Relaxed structures: BaB2PbO6

In BaB2PbO6, one O atom in 24 was replaced by N, F or P. All runs used one cell of 40 atoms, in which the atoms and the lattice relaxed.

N substituting for O in BaB2PbO6 (R-3), 1 in 24, spin-polarized, relaxed in HSE06:
40
Lattice="-0.0247 5.8697 6.0758 -5.1072 -2.9355 6.0972 5.1094 -2.9652 6.0846" pbc="T T T"
O -1.321 -0.286 4.306
B 0.024 -0.015 4.259
O 0.939 -1.032 4.37
O 0.446 1.29 4.36
Ba -2.506 1.361 6.009
Ba 0.027 -2.886 6.087
Ba 5.094 -2.935 6.095
Ba 2.549 1.379 6.068
O 3.873 -1.254 7.846
O -1.249 -1.236 7.824
O 1.63 -0.455 7.825
O 2.062 -2.793 7.87
O -3.098 -2.739 7.909
B -2.601 -1.459 7.938
B 2.519 -1.503 7.923
O -3.473 -0.396 7.861
O -0.525 1.666 7.851
B 0.024 2.928 7.929
O 1.392 3.078 7.851
O -0.776 4.036 7.905
Pb -0.036 -0.004 9.128
Pb 5.069 -0.031 9.146
Pb -2.552 4.338 9.127
B 2.517 1.458 10.318
O -1.317 -3.181 10.387
B 0.04 -2.948 10.352
O 0.498 -1.65 10.402
O -1.761 0.327 10.383
O 3.356 0.37 10.395
O -3.947 1.286 10.388
O 1.154 1.29 10.366
B -2.576 1.431 10.352
O 3.043 2.729 10.392
O 0.933 -3.979 10.492
O -2.043 2.691 10.45
N 1.346 0.221 13.835
O -0.895 1.072 13.874
O -0.558 -1.291 13.992
B -0.078 -0.017 13.988
Pb -2.566 1.45 15.203

N substituting for O in BaB2PbO6 (R-3), 1 in 24, spin-polarized, relaxed in PBEsol:
40
Lattice="-0.026 5.8747 6.0498 -5.1128 -2.9407 6.0748 5.1194 -2.9745 6.064" pbc="T T T"
O -1.329 -0.248 4.285
B 0.03 -0.015 4.25
O 0.926 -1.057 4.382
O 0.488 1.287 4.362
Ba -2.513 1.349 5.993
Ba 2.562 1.357 6.044
Ba 0.04 -2.892 6.076
O 2.025 -2.791 7.844
O -1.247 -1.279 7.782
O 3.884 -1.289 7.799
O -3.46 -0.381 7.815
O 1.651 -0.433 7.788
O -0.571 1.683 7.815
O 1.41 3.023 7.812
O -3.147 -2.741 7.881
B -2.609 -1.469 7.905
B 2.518 -1.508 7.894
B 0.029 2.928 7.894
O -0.73 4.072 7.871
Pb -0.045 -0.007 9.098
Pb 5.075 -0.037 9.117
Pb -2.554 4.325 9.08
B 0.049 -2.957 10.32
O -1.813 0.288 10.348
O -3.967 1.346 10.344
O 1.14 1.334 10.335
B -2.584 1.432 10.317
B 2.514 1.451 10.284
O -1.321 -3.152 10.354
O 0.539 -1.664 10.379
O 3.316 0.327 10.358
O -2.002 2.676 10.429
O 3.09 2.707 10.363
O 0.92 -4.014 10.469
Ba -0.006 -5.871 12.152
N 1.361 0.194 13.744
O -0.861 1.092 13.812
O -0.57 -1.291 13.909
B -0.058 -0.02 13.92
Pb -2.569 1.438 15.148

N substituting for O in BaB2PbO6 (R-3), 1 in 24, spin-polarized, relaxed in r2SCAN:
40
Lattice="-0.027 5.8849 6.0705 -5.1267 -2.9445 6.0951 5.1265 -2.9755 6.0799" pbc="T T T"
O -1.306 -0.294 4.306
B 0.039 -0.01 4.266
O 0.968 -1.017 4.394
O 0.448 1.303 4.374
Ba -2.509 1.339 6.002
Ba 0.038 -2.872 6.091
Ba 5.101 -2.924 6.094
Ba 2.567 1.346 6.059
O -1.276 -1.248 7.811
O 3.869 -1.247 7.826
O 1.614 -0.47 7.806
O -3.5 -0.397 7.845
O -0.547 1.681 7.843
O 1.408 3.049 7.841
O 2.067 -2.806 7.869
O -3.14 -2.744 7.915
B -2.63 -1.465 7.933
B 2.515 -1.511 7.916
B 0.034 2.931 7.922
O -0.741 4.06 7.909
Pb -0.054 -0.005 9.126
Pb 5.075 -0.023 9.145
Pb -2.55 4.331 9.116
B 0.055 -2.962 10.349
B 2.506 1.459 10.312
O -1.303 -3.199 10.383
O 0.51 -1.66 10.401
O -1.812 0.301 10.371
O 3.326 0.353 10.38
O -3.975 1.325 10.38
O 1.138 1.317 10.358
B -2.597 1.43 10.35
O 3.056 2.722 10.392
O 0.956 -3.991 10.5
O -2.03 2.678 10.453
N 1.353 0.216 13.794
O -0.879 1.092 13.858
O -0.568 -1.279 13.974
B -0.07 -0.009 13.965
Pb -2.573 1.444 15.188

F substituting for O in BaB2PbO6 (R-3), 1 in 24, spin-polarized, relaxed in HSE06:
40
Lattice="-0.0019 5.9205 6.0786 -5.0795 -2.9406 6.061 5.181 -3.0016 6.1172" pbc="T T T"
Pb 2.523 -1.414 3.073
Pb -2.456 -1.504 3.198
O 0.934 -0.909 4.44
O -1.299 -0.133 4.422
B 0.038 0.128 4.352
O 0.468 1.432 4.428
Ba 0.225 -2.87 6.123
Ba -2.377 1.566 6.051
Ba 2.486 1.327 6.157
O 2.383 -2.864 7.719
O -0.915 3.75 7.665
O -3.328 -0.297 7.843
O -0.28 1.48 7.781
O -3.164 -2.672 7.938
B 2.709 -1.554 7.919
B -2.551 -1.437 7.939
O -1.18 -1.339 7.874
O 4.053 -1.214 7.889
O 1.748 -0.573 7.892
B 0.061 2.819 7.87
O 1.395 3.165 7.909
Pb -5.034 0.088 9.099
Pb 0.054 -0.119 9.185
O -3.811 1.414 10.251
B -2.428 1.42 10.349
B 2.587 1.51 10.332
O -1.319 -3.123 10.38
B 0.057 -3.025 10.393
O 0.646 -1.775 10.423
O -1.708 0.246 10.394
O 3.537 0.514 10.423
O 1.25 1.203 10.409
O 2.985 2.829 10.43
O 0.826 -4.145 10.522
O -1.797 2.62 10.512
Ba 5.043 2.811 12.241
F 1.149 0.288 13.433
B -0.181 0.035 13.821
O -0.521 -1.241 13.938
O -0.911 1.15 13.861

F substituting for O in BaB2PbO6 (R-3), 1 in 24, spin-polarized, relaxed in PBEsol:
40
Lattice="-0.0058 5.9139 6.0082 -5.0734 -2.9469 6.0035 5.2039 -3.0293 6.0732" pbc="T T T"
Pb 2.521 -1.392 3.049
Pb -2.46 -1.548 3.185
B 0.024 0.159 4.324
O 0.92 -0.887 4.445
O -1.323 -0.085 4.357
O 0.464 1.468 4.425
Ba -2.342 1.604 5.996
Ba 0.293 -2.867 6.084
Ba 2.456 1.281 6.135
O -0.941 3.669 7.548
O 2.463 -2.947 7.614
O -0.229 1.409 7.65
O -3.277 -0.255 7.742
B 2.758 -1.622 7.834
O -1.174 -1.409 7.788
O 4.102 -1.259 7.789
O 1.772 -0.656 7.801
B 0.066 2.764 7.77
O 1.398 3.142 7.815
O -3.23 -2.644 7.867
B -2.553 -1.435 7.853
Pb 0.069 -0.179 9.118
O -3.779 1.467 10.154
B 2.592 1.515 10.244
O -1.304 -3.086 10.303
B 0.082 -3.074 10.309
O 0.743 -1.854 10.342
O -1.732 0.177 10.318
O 1.246 1.219 10.313
B -2.391 1.394 10.255
O 0.782 -4.248 10.412
O 3.54 0.511 10.353
O -1.693 2.566 10.393
O 2.991 2.839 10.364
Ba 5.028 2.727 12.141
F 1.163 0.255 13.31
B -0.187 0.039 13.689
O -0.894 1.18 13.694
O -0.575 -1.23 13.831
Pb 0.183 -2.919 15.072

F substituting for O in BaB2PbO6 (R-3), 1 in 24, spin-polarized, relaxed in r2SCAN:
40
Lattice="-0.0068 5.9271 6.0376 -5.0869 -2.9504 6.0307 5.2055 -3.027 6.0933" pbc="T T T"
Pb 2.507 -1.407 3.064
Pb -2.464 -1.537 3.207
B 0.022 0.158 4.336
O 0.905 -0.896 4.441
O -1.323 -0.075 4.37
O 0.477 1.457 4.423
Ba -2.398 1.609 6.034
Ba 0.291 -2.884 6.119
Ba 2.485 1.299 6.169
O -0.969 3.666 7.593
O 2.487 -2.923 7.667
O -0.239 1.42 7.702
O -1.183 -1.399 7.837
O 4.092 -1.2 7.809
O 1.758 -0.652 7.848
O -3.298 -0.283 7.789
B 0.043 2.774 7.81
O -3.214 -2.664 7.904
B 2.76 -1.597 7.871
B -2.558 -1.449 7.894
O 1.366 3.17 7.855
Pb -5.022 0.104 9.046
Pb 0.059 -0.169 9.15
O -3.781 1.454 10.191
O -1.327 -3.121 10.343
B 0.054 -3.075 10.346
B -2.397 1.407 10.303
B 2.596 1.506 10.282
O 0.779 -4.229 10.447
O 0.686 -1.844 10.38
O -1.72 0.205 10.36
O 3.563 0.524 10.378
O 1.261 1.18 10.36
O 2.971 2.833 10.389
O -1.72 2.586 10.453
Ba 5.038 2.744 12.194
F 1.148 0.355 13.34
B -0.182 0.061 13.738
O -0.943 1.159 13.761
O -0.487 -1.225 13.865

P substituting for O in BaB2PbO6 (R-3), 1 in 24, spin-polarized, relaxed in HSE06:
40
Lattice="-0.1323 6.0245 6.224 -5.2767 -2.8367 6.1637 5.0455 -2.8553 5.9585" pbc="T T T"
B 0.064 -0.007 4.322
O -1.18 -0.587 4.436
O 0.185 1.352 4.416
O 1.156 -0.814 4.516
Ba -2.394 1.138 5.864
Ba 2.455 1.357 5.979
Ba -0.094 -2.648 6.088
O 3.66 -0.928 7.703
O -1.541 -0.967 7.814
O 1.354 -0.291 7.776
O 1.962 -2.577 7.922
B 2.322 -1.271 7.882
O -3.784 -0.176 7.948
O -0.675 1.923 7.905
O 1.335 3.238 7.928
B -2.881 -1.223 8.039
B -0.041 3.151 8.04
O -3.367 -2.503 8.11
O -0.748 4.308 8.168
Pb 4.874 0.204 9.069
Pb -0.252 0.213 9.167
Pb 2.407 4.581 9.228
Pb -2.651 4.463 9.329
O 3.106 0.516 10.287
B 2.304 1.637 10.334
B -0.04 -2.786 10.38
O 0.315 -1.452 10.398
O -2.057 0.429 10.379
O 0.93 1.534 10.38
O 0.967 -3.719 10.543
O -1.361 -3.16 10.464
O -4.223 1.463 10.51
B -2.836 1.555 10.494
O 2.868 2.888 10.499
O -2.276 2.781 10.724
Ba -0.262 -5.561 12.153
P 1.258 0.477 13.39
B -0.565 0.331 13.994
O -1.088 -0.893 14.105
O -1.201 1.511 14.077

P substituting for O in BaB2PbO6 (R-3), 1 in 24, spin-polarized, relaxed in PBEsol:
40
Lattice="-0.1347 6.0209 6.1538 -5.2918 -2.8476 6.1082 5.0509 -2.863 5.8986" pbc="T T T"
B 0.088 -0.007 4.298
O -1.149 -0.613 4.395
O 0.19 1.362 4.422
O 1.199 -0.798 4.52
Ba -2.382 1.097 5.792
Ba 2.486 1.314 5.903
Ba -0.078 -2.628 6.026
O 3.651 -0.958 7.598
O -1.559 -1.018 7.714
O 1.345 -0.28 7.679
B 2.305 -1.278 7.805
O -3.79 -0.16 7.834
O -0.742 1.931 7.821
O 1.339 3.154 7.827
O 1.912 -2.581 7.868
B -0.046 3.133 7.936
B -2.909 -1.234 7.954
O -3.446 -2.497 8.06
O -0.71 4.327 8.05
Pb 4.872 0.205 8.98
Pb -0.278 0.197 9.087
Pb 2.414 4.559 9.116
Pb -2.649 4.423 9.197
O 3.045 0.468 10.174
B 2.281 1.618 10.248
B -0.019 -2.812 10.3
O 0.338 -1.469 10.338
O -2.136 0.375 10.271
O 0.894 1.559 10.318
O -1.345 -3.187 10.396
O -4.255 1.526 10.412
B -2.859 1.544 10.392
O 2.88 2.855 10.421
O 0.995 -3.747 10.465
O -2.241 2.749 10.622
Ba -0.275 -5.539 12.029
P 1.248 0.471 13.143
B -0.555 0.334 13.815
O -1.165 1.537 13.919
O -1.115 -0.879 13.956

P substituting for O in BaB2PbO6 (R-3), 1 in 24, spin-polarized, relaxed in r2SCAN:
40
Lattice="-0.128 6.0372 6.2057 -5.295 -2.8521 6.1508 5.0573 -2.8618 5.9453" pbc="T T T"
B 0.078 -0.008 4.326
O -1.155 -0.614 4.436
O 0.177 1.358 4.425
O 1.188 -0.795 4.532
Ba -2.391 1.124 5.835
Ba 2.482 1.35 5.955
Ba -0.068 -2.652 6.071
O 3.664 -0.931 7.665
O 1.351 -0.3 7.741
O -1.556 -0.999 7.785
O 1.965 -2.584 7.928
B 2.327 -1.277 7.863
O -3.791 -0.167 7.909
O -0.695 1.934 7.872
O 1.347 3.21 7.881
B -2.901 -1.23 8.016
B -0.032 3.148 8.007
O -3.416 -2.499 8.113
O -0.715 4.322 8.155
Pb 4.885 0.208 9.047
Pb -0.264 0.203 9.141
Pb 2.416 4.586 9.196
Pb -2.64 4.451 9.298
O -2.098 0.41 10.341
O 3.077 0.504 10.251
B 2.292 1.638 10.309
B -0.031 -2.807 10.364
O 0.315 -1.465 10.395
O 0.912 1.557 10.351
O 0.985 -3.735 10.527
O -1.351 -3.191 10.451
O -4.245 1.487 10.497
B -2.853 1.552 10.476
O 2.867 2.883 10.491
O -2.272 2.769 10.716
Ba -0.266 -5.572 12.118
P 1.254 0.464 13.33
B -0.563 0.335 13.954
O -1.186 1.528 14.033
O -1.11 -0.879 14.089
